Relaxed structures: amorphous Si82Mg12Ge6 oxide

A learned potential made each cell by melting and quenching, and DFT then relaxed it at 0 K.

A cell of the glass, with its volume free (Ge2Mg4O64Si28), relaxed in r2SCAN+rVV10:
98
Lattice="11.0075 0 0 0 11.0075 0 0 0 11.0075" pbc="T T T"
O 10.857 0.472 0.15
O 3.511 6.032 0.06
O 8.645 2.002 0.292
Si 9.668 6.005 0.442
O 7.257 9.258 0.35
Si 4.228 4.649 0.616
O 8.22 6.594 0.614
O 4.92 0.326 0.665
Mg 0.903 9.71 0.81
O 10.305 8.768 1.033
Si 9.685 1.135 1.133
Mg 6.682 7.467 1.335
O 5.555 5.214 1.387
O 2.55 10.294 1.422
Ge 8.745 9.264 1.453
O 3.556 3.594 1.713
Si 4.078 10.45 1.737
O 10.56 6.045 1.837
O 8.896 10.979 1.894
O 4.843 8.985 1.96
O 10.52 2.093 2.098
O 7.904 8.421 2.699
Si 5.734 5.396 3
O 5.624 6.988 3.135
O 4.435 0.149 3.158
O 5.546 2.375 3.209
Si 4.121 3.207 3.24
O 7.212 4.945 3.334
Si 10.84 5.692 3.384
Si 10.511 2.805 3.527
O 0.383 4.157 3.465
Si 4.683 8.314 3.471
O 3.112 7.938 3.565
O 4.535 4.682 3.789
Si 5.659 0.89 3.919
O 9.008 3.192 4.034
O 0.958 6.6 4.098
O 7.023 0.145 4.271
O 9.486 5.736 4.33
Mg 7.307 9.168 4.303
O 3.179 2.504 4.379
Si 8.323 4.599 4.444
O 0.12 1.732 4.548
Si 2.049 7.591 4.732
O 5.383 9.008 4.698
O 2.714 0.033 5.292
O 1.236 8.898 5.25
O 5.086 1.096 5.499
Si 3.482 1.416 5.582
O 7.537 4.526 5.858
O 2.963 7.103 5.978
Si 10.925 1.618 6.137
Si 1.672 10.163 6.141
O 7.754 8.993 6.187
O 5.016 5.451 6.281
Mg 6.659 10.81 6.283
O 0.435 0.118 6.503
O 9.402 1.669 6.589
O 0.674 2.901 6.78
O 2.491 4.798 6.867
Si 6.45 5.061 6.944
Si 3.608 5.955 6.904
O 3.135 1.817 7.107
Ge 8.034 7.838 7.442
O 7.026 6.411 7.601
O 9.65 7.207 7.616
O 2.336 9.671 7.56
O 7.281 0.788 7.729
Si 1.317 4.069 7.695
Si 8.708 1.351 8.028
O 6.099 3.894 8.021
O 0.155 5.075 8.159
O 1.105 7.469 8.292
O 3.947 6.457 8.427
Si 2.53 1.815 8.627
Si 10.775 6.59 8.603
O 9.63 0.211 8.824
Si 1.824 8.795 8.815
O 1.111 1.084 8.856
O 8.936 2.746 8.879
O 2.117 3.356 8.94
O 7.631 8.692 8.892
O 5.529 10.191 9.444
O 3.565 1.022 9.548
Si 0.031 0.155 9.558
Si 5.988 3.402 9.556
O 0.764 9.687 9.706
O 6.012 1.806 9.76
Si 3.992 7.1 9.915
O 2.983 8.384 9.875
Si 6.497 8.989 9.956
Si 5.024 0.589 10.095
O 10.479 6.677 10.176
O 4.617 3.897 10.259
O 5.495 7.678 10.307
Si 8.679 3.335 10.378
O 7.22 4.026 10.373
O 9.704 4.404 10.981

A cell of the glass, with its volume free (Ge2Mg4O64Si28), relaxed in r2SCAN+rVV10:
98
Lattice="11.2135 0 0 0 11.2135 0 0 0 11.2135" pbc="T T T"
O 5.518 3.684 0.116
O 9.67 4.822 0.066
Ge 4.617 7.093 0.11
Si 2.387 9.035 0.506
Si 2.469 0.816 0.667
Mg 3.601 3.684 0.759
Si 6.274 0.092 0.891
O 3.581 5.79 0.927
O 2.541 10.467 1.228
Si 6.393 3.096 1.335
O 8.023 3.192 1.281
O 7.739 10.749 1.291
O 10.911 9.813 1.387
O 6.016 1.543 1.541
O 2.717 2.134 1.498
Si 8.917 4.54 1.455
O 5.446 7.725 1.529
O 5.152 10.306 1.501
O 2.138 7.891 1.65
O 10.735 7.019 1.815
O 7.838 5.649 2.019
Si 2.582 6.394 2.098
O 1.384 5.323 2.198
Si 10.486 8.553 2.296
O 8.894 8.639 2.402
Si 5.398 9.053 2.501
O 5.895 3.983 2.633
O 10.113 4.495 2.565
Si 8.089 9.992 2.669
Si 11.121 5.736 2.762
Si 6.849 5.177 3.238
O 6.741 9.397 3.315
O 3.294 6.419 3.516
O 8.825 11.062 3.59
O 11.165 8.773 3.742
O 4.351 8.945 3.737
O 5.926 6.377 3.816
O 11.194 6.23 4.304
O 7.734 4.57 4.429
Si 4.489 6.192 4.556
O 8.435 2.092 4.918
Si 8.858 0.542 5.036
Si 11.159 7.725 4.985
O 4.411 4.724 5.137
Si 4.508 8.88 5.362
O 10.356 0.268 5.554
Si 7.804 3.427 5.578
O 4.318 7.276 5.769
O 1.303 7.977 5.804
O 9.852 7.934 5.886
O 5.944 9.227 5.963
O 3.302 9.722 6.007
O 7.79 11.064 6.003
O 1.277 1.534 6.24
O 6.301 3.188 6.169
O 3.74 2.644 6.346
Si 4.837 3.842 6.427
Si 0.194 0.432 6.747
O 8.783 3.928 6.732
Si 2.021 9.067 6.781
Si 7.047 9.957 6.887
Si 2.372 2.307 7.105
O 0.967 10.267 7.111
Si 9.31 7.823 7.444
O 8.502 6.42 7.552
O 8.13 8.975 7.556
O 1.74 3.648 7.788
O 4.714 4.765 7.752
O 10.604 1.006 8.031
O 2.55 8.211 8.036
O 6.169 10.756 7.998
Si 8.677 4.888 8.05
Mg 3.824 6.585 8.226
O 2.805 1.328 8.336
O 10.515 7.951 8.469
O 10.175 4.723 8.723
O 8.031 1.17 8.844
O 5.368 1.914 8.975
Si 6.501 0.698 9.062
O 7.577 4.405 9.065
Mg 1.035 7.566 9.119
O 2.215 5.862 9.217
Si 9.592 1.093 9.284
Si 1.967 4.281 9.264
Si 3.809 1.835 9.482
Mg 5.773 4.511 9.497
O 3.284 3.394 9.906
O 5.145 6.409 9.858
O 9.902 2.418 10.142
Si 10.396 3.957 10.118
O 9.832 10.928 10.155
O 0.802 3.949 10.34
O 6.289 0.07 10.513
O 1.153 9.126 10.588
O 3.643 0.835 10.712
O 3.604 8.448 10.832
Ge 0.035 10.504 11.048
O 0.983 0.75 11.142

A cell of the glass, with its volume free (Ge2Mg4O64Si28), relaxed in r2SCAN+rVV10:
98
Lattice="10.942 0 0 0 10.942 0 0 0 10.942" pbc="T T T"
Si 10.57 2.953 0.034
O 0.929 3.937 0.053
O 9.213 10.021 0.178
O 3.422 3.203 0.283
O 6.839 3.7 0.454
O 2.78 0.635 0.578
O 0.174 1.509 0.556
Si 2.294 4.161 0.875
O 2.862 5.679 0.875
O 9.443 3.573 0.989
O 0.642 9.892 1.085
Si 1.265 0.504 1.172
O 5.373 9.379 1.339
Si 8.011 4.222 1.432
O 8.106 5.841 1.476
O 9.933 7.845 1.538
Si 9.993 9.485 1.557
Si 8.607 7.132 2.32
O 2.115 3.774 2.422
O 7.611 8.304 2.629
O 1.507 0.916 2.731
O 7.699 3.719 2.931
Si 4.829 9.292 2.888
O 3.438 10.181 2.861
O 7.497 1.005 3.028
O 9.695 10.088 2.994
O 4.336 7.733 3.102
O 0.872 5.865 3.407
Si 2.882 0.576 3.523
Mg 7.554 10.089 3.542
O 3.974 1.802 3.7
Si 2.008 4.733 3.69
O 9.217 6.469 3.71
Si 7.57 2.355 3.795
O 3.387 5.477 4.085
O 5.718 9.84 4.056
Si 10.63 6.368 4.395
Si 3.934 6.965 4.445
O 6.24 2.657 4.768
O 8.789 2.439 4.888
O 1.574 3.741 4.893
O 0.098 7.884 4.934
Mg 10.078 9.773 4.859
Si 4.716 2.405 4.99
O 2.454 0.367 5.056
O 2.753 7.84 5.19
O 10.712 0.739 5.449
O 5.149 6.725 5.48
O 10.728 5.444 5.707
O 8.367 10.141 5.653
Si 1.232 0.321 6.05
Si 1.389 8.142 5.958
Si 9.69 1.902 6.061
Si 0.711 4.205 6.183
O 4.034 2.817 6.308
O 0.939 9.674 6.263
O 10.683 3.036 6.63
O 7.174 8.111 6.643
Si 5.873 7.195 6.838
Si 7.564 9.666 6.956
O 1.293 7.363 7.336
O 6.121 10.364 7.333
O 1.528 1.119 7.384
O 8.936 1.418 7.411
O 1.744 4.621 7.36
O 6.364 5.863 7.645
O 9.025 6.359 7.563
O 4.791 8.071 7.695
O 3.496 10.402 7.724
O 8.085 3.805 7.864
Mg 3.855 3.557 8.115
Si 7.813 5.36 8.148
Si 4.872 9.658 8.1
O 8.413 9.754 8.39
Si 2.397 0.361 8.537
Ge 1.674 6.071 8.468
Si 8.652 2.471 8.625
O 3.292 5.423 9.036
Si 9.65 6.493 9.079
O 3.214 1.644 9.19
O 5.432 3.467 9.16
O 0.124 5.775 9.254
O 10.008 2.786 9.467
O 1.447 10.462 9.453
O 7.545 1.88 9.627
O 9.83 8.037 9.648
O 8.347 5.689 9.705
O 5.001 9.71 9.719
O 2.126 7.461 9.815
Si 8.587 9.165 9.884
Mg 0.836 8.869 10.194
Si 6.261 2.692 10.256
Ge 3.49 6.527 10.439
O 7.213 8.516 10.412
O 5.007 7.242 10.742
Si 3.732 1.697 10.76
O 5.314 1.502 10.931
Si 5.661 8.741 10.851

A cell of the glass, with its volume free (Ge2Mg4O64Si28), relaxed in r2SCAN+rVV10:
98
Lattice="11.6296 0 0 0 11.6296 0 0 0 11.6296" pbc="T T T"
Si 2.175 10.768 0.002
O 8.924 8.325 0.194
O 10.761 0.418 0.395
Mg 0.858 5.799 0.523
O 1.595 0.549 0.562
O 11.593 2.826 0.577
O 1.783 9.504 0.9
O 2.707 5.086 1.144
Si 7.62 0.016 1.278
Si 3.855 6.216 1.345
O 6.589 7.578 1.256
Si 2.964 3.409 1.369
Si 7.959 8.62 1.444
O 7.254 10.036 1.45
O 6.454 0.952 1.691
O 3.315 7.643 1.832
Si 10.514 0.283 2.024
O 4.352 3.052 1.963
O 0.749 7.075 1.986
Si 1.829 8.298 1.985
O 8.932 0.197 2.231
Si 0.105 2.985 2.199
O 7.66 5.256 2.209
O 5.022 5.682 2.313
O 1.714 3.057 2.378
Si 6.501 6.267 2.48
Mg 6.043 2.528 2.569
O 10.985 4.355 2.63
O 8.735 8.124 2.722
O 11.2 10.6 2.666
O 11.069 1.624 2.798
Mg 8.991 4.393 3.27
O 1.663 9.119 3.396
Mg 0.597 5.788 3.582
O 6.486 7.109 3.849
Si 0.227 9.701 3.846
O 7.545 2.895 3.852
O 2.433 5.647 3.988
Si 9.439 7.861 4.14
O 10.962 8.352 4.078
O 9.414 6.248 4.425
O 0.278 10.579 5.194
O 0.037 5.263 5.342
O 4.211 6.954 5.347
Si 5.772 7.098 5.313
O 8.708 8.724 5.256
O 9.369 3.919 5.355
Si 2.821 6.104 5.438
Ge 8.058 2.709 5.499
Si 10.157 5.332 5.663
O 6.148 8.545 5.944
O 8.697 1.2 6.092
O 6.484 5.835 6.063
O 1.803 7.216 6.089
Si 7.63 8.936 6.432
O 3.079 4.891 6.536
O 6.915 3.141 6.742
Si 0.02 10.364 6.779
O 7.722 10.476 6.848
O 9.766 5.999 7.065
O 11.481 8.758 7.054
Si 8.773 0.033 7.216
O 10.297 11.116 7.233
Ge 6.49 4.7 7.391
Si 1.058 7.713 7.407
O 7.966 7.878 7.597
O 1.327 10.899 7.597
Si 3.441 4.607 8.078
Si 8.72 6.552 8.134
O 5.039 4.419 8.269
O 0.564 6.489 8.35
O 2.098 8.549 8.347
O 7.696 5.337 8.481
O 8.324 0.473 8.721
O 2.677 3.301 8.725
Si 2.185 10.108 8.74
O 3.783 10.401 8.899
O 3.011 5.858 9.016
O 9.401 7.154 9.493
Si 1.522 6.135 9.62
O 8.236 9.675 9.723
O 6.055 11.185 9.862
Si 7.681 11.206 9.917
O 0.776 1.901 10.035
Si 1.812 3.187 10.095
Si 4.694 10.428 10.249
O 1.515 10.497 10.164
O 1.024 4.639 10.275
Si 8.427 8.177 10.286
O 6.994 7.367 10.35
O 1.426 7.07 10.876
O 5.076 8.966 10.877
O 8.095 0.164 11.348
Si 5.737 7.594 11.311
O 2.714 2.959 11.432
O 3.771 11.04 11.431
Si 0.353 1.378 11.527
O 4.662 6.444 11.546

A cell of the glass, with its volume free (Ge2Mg4O64Si28), relaxed in r2SCAN+rVV10:
98
Lattice="11.2164 0 0 0 11.2164 0 0 0 11.2164" pbc="T T T"
O 0.949 8.808 0.143
Si 4.045 1.041 0.365
O 2.939 2.217 0.394
Ge 11.211 3.496 0.48
O 9.899 4.649 0.507
Si 9.735 0.909 0.636
O 5.531 1.733 0.65
O 8.163 1.163 0.927
O 7.739 6.008 0.969
Si 2.949 3.707 1.065
Ge 3.679 7.865 1.137
O 10.289 10.663 1.053
O 1.404 4.207 1.2
O 4.954 6.543 1.208
O 4.522 9.35 1.209
O 10.691 2.048 1.332
Si 0.003 9.387 1.349
Si 8.86 5.083 1.678
O 3.921 0.343 1.828
O 10.249 8.184 1.822
O 8.1 3.867 2.383
Mg 6.556 6.778 2.398
O 2.544 7.609 2.431
O 3.712 3.668 2.474
O 1.004 9.745 2.577
Mg 4.804 1.984 2.738
Si 4.672 10.217 2.665
O 9.66 5.871 2.863
Si 9.667 7.453 3.128
O 5.977 9.137 3.145
O 8.08 7.867 3.298
Si 2.135 8.906 3.376
O 3.449 9.765 3.624
O 5.318 0.225 3.679
O 8.159 1.74 3.656
Si 7.501 3.209 3.728
O 5.904 3.121 3.753
O 8.307 10.384 3.961
Mg 4.553 4.569 4.136
Si 7.323 9.104 4.072
O 6.285 5.88 4.165
O 10.397 7.883 4.47
Si 8.214 0.589 4.745
O 1.674 8.445 4.825
O 7.918 4.01 5.072
Si 5.291 0.227 5.315
Si 7.166 5.406 5.475
O 6.847 0.577 5.642
O 3.366 4.819 5.587
Si 0.313 8.113 5.593
O 7.096 8.796 5.642
O 9.463 0.904 5.711
O 4.258 1.401 5.727
O 8.423 6.277 6.068
O 4.937 10.044 6.076
O 0.547 6.816 6.475
O 11.091 9.314 6.577
O 6.127 5.258 6.713
Si 6.096 9.183 6.895
Si 3.174 4.697 7.154
Si 9.393 0.969 7.324
Si 3.998 1.687 7.324
O 3.462 3.143 7.642
Si 8.846 6.461 7.63
O 5.724 7.801 7.649
O 2.992 0.507 7.811
O 1.649 4.92 7.772
O 9.09 8.051 7.809
O 9.286 10.667 7.836
O 7.987 1.554 7.853
O 10.72 1.715 7.882
Si 0.57 6.087 7.918
Si 10.083 9.306 7.855
O 5.415 1.441 8.044
O 4.115 5.72 8.038
O 6.653 10.273 7.966
O 10.201 5.674 8.128
Si 5.732 6.18 8.053
Si 6.756 0.63 8.417
O 7.585 6.021 8.564
O 1.008 7.113 9.124
O 10.875 9.312 9.249
O 2.272 9.509 9.175
Si 2.562 11.103 9.227
Si 11.2 1.657 9.428
O 1.228 0.663 9.697
Si 1.029 8.614 9.732
O 5.657 5.991 9.848
O 6.88 0.626 10.016
O 0.321 3.135 10.015
O 9.932 1.065 10.248
O 3.779 0.131 10.297
Mg 7.448 5.154 10.365
O 7.319 3.283 10.64
O 3.331 7.238 10.742
Si 4.417 5.994 10.879
Si 7.041 1.81 11.118
O 3.723 4.588 11.14

A cell of the glass, with its volume free (Ge2Mg5O65Si28), relaxed in r2SCAN+rVV10:
100
Lattice="11.5386 0 0 0 11.5386 0 0 0 11.5386" pbc="T T T"
O 10.213 7.82 0.065
O 10.196 5.019 0.236
O 7.778 5.793 0.173
O 5.576 7.025 0.272
O 8.125 0.607 0.357
Si 7.28 1.966 0.551
Si 8.688 4.527 0.599
O 3.189 6.133 0.58
Si 9.269 9.031 0.584
Si 10.673 6.467 0.826
O 0.711 6.505 0.928
O 7.795 8.396 0.906
O 1.834 0.776 1.014
Si 7.017 6.967 0.998
Si 2.126 6.568 1.679
O 9.869 9.867 1.87
O 6.949 1.92 2.127
O 8.42 4.159 2.164
O 9.886 6.587 2.241
O 2.397 8.074 2.201
Si 1.453 0.429 2.51
O 6.898 6.496 2.566
O 11.325 0.525 2.715
O 2.113 5.561 2.928
O 1.961 10.529 2.951
Si 10.102 10.943 3.066
O 4.363 9.514 3.171
O 8.762 0.303 3.309
Si 2.761 9.154 3.326
Si 7.294 0.99 3.406
O 1.95 1.718 3.421
Ge 7.649 5.13 3.388
O 6.056 11.496 3.619
O 0.091 4.048 3.767
Si 9.964 6.582 3.853
O 6.997 9.173 3.924
Mg 0.039 2.233 4.013
Si 5.624 10.005 4.035
Si 1.003 5.286 4.1
O 4.681 2.596 4.153
O 11.527 6.636 4.21
O 9.117 7.848 4.331
O 6.399 4.499 4.39
O 9.033 5.38 4.44
O 10.61 10.266 4.421
O 7.251 2.002 4.67
Ge 3.177 1.975 4.759
O 2.431 8.734 4.851
Si 6.028 3.038 4.958
Si 7.93 8.562 5.11
O 3.209 0.383 5.4
O 1.718 5.496 5.505
O 0.171 1.293 5.635
O 5.129 9.779 5.621
Mg 1.265 7.406 5.992
O 8.716 9.598 6.05
Si 10.371 9.721 5.978
Mg 3.146 10.131 6.006
O 2.576 2.853 6.142
O 6.831 7.792 6.077
O 11.269 8.488 6.327
O 5.803 3.087 6.554
Si 5.735 8.745 6.798
Si 10.822 0.964 6.916
Mg 1.922 1.096 6.885
O 10.611 10.931 7.039
O 9.458 1.819 7.097
Mg 2.133 4.65 7.145
O 4.428 8.082 7.44
O 2.371 10.836 7.626
O 2.261 6.709 7.702
O 6.148 0.796 7.86
O 6.439 9.704 7.863
Si 6.13 2.415 7.982
O 0.327 1.424 8.132
Si 9.035 2.208 8.629
O 7.572 2.893 8.566
O 1.247 3.853 8.611
Si 3.321 7.52 8.565
Si 5.972 10.977 8.735
O 4.949 2.895 8.977
Si 2.883 10.466 9.101
Si 0.276 2.757 9.164
O 10.215 3.138 9.235
O 4.458 10.846 9.219
O 2.754 8.858 9.331
O 9.04 0.795 9.436
O 4.109 6.601 9.652
O 6.895 10.944 10.033
O 2.157 11.415 10.189
Si 8.369 11.35 10.514
O 0.732 2.104 10.59
Si 4.727 2.942 10.589
O 3.325 2.221 10.921
O 9.232 10.05 10.866
Si 2.028 1.254 11.033
O 4.856 4.484 11.068
Si 4.447 6.062 11.14
O 5.885 2.049 11.287
O 8.225 3.141 11.459
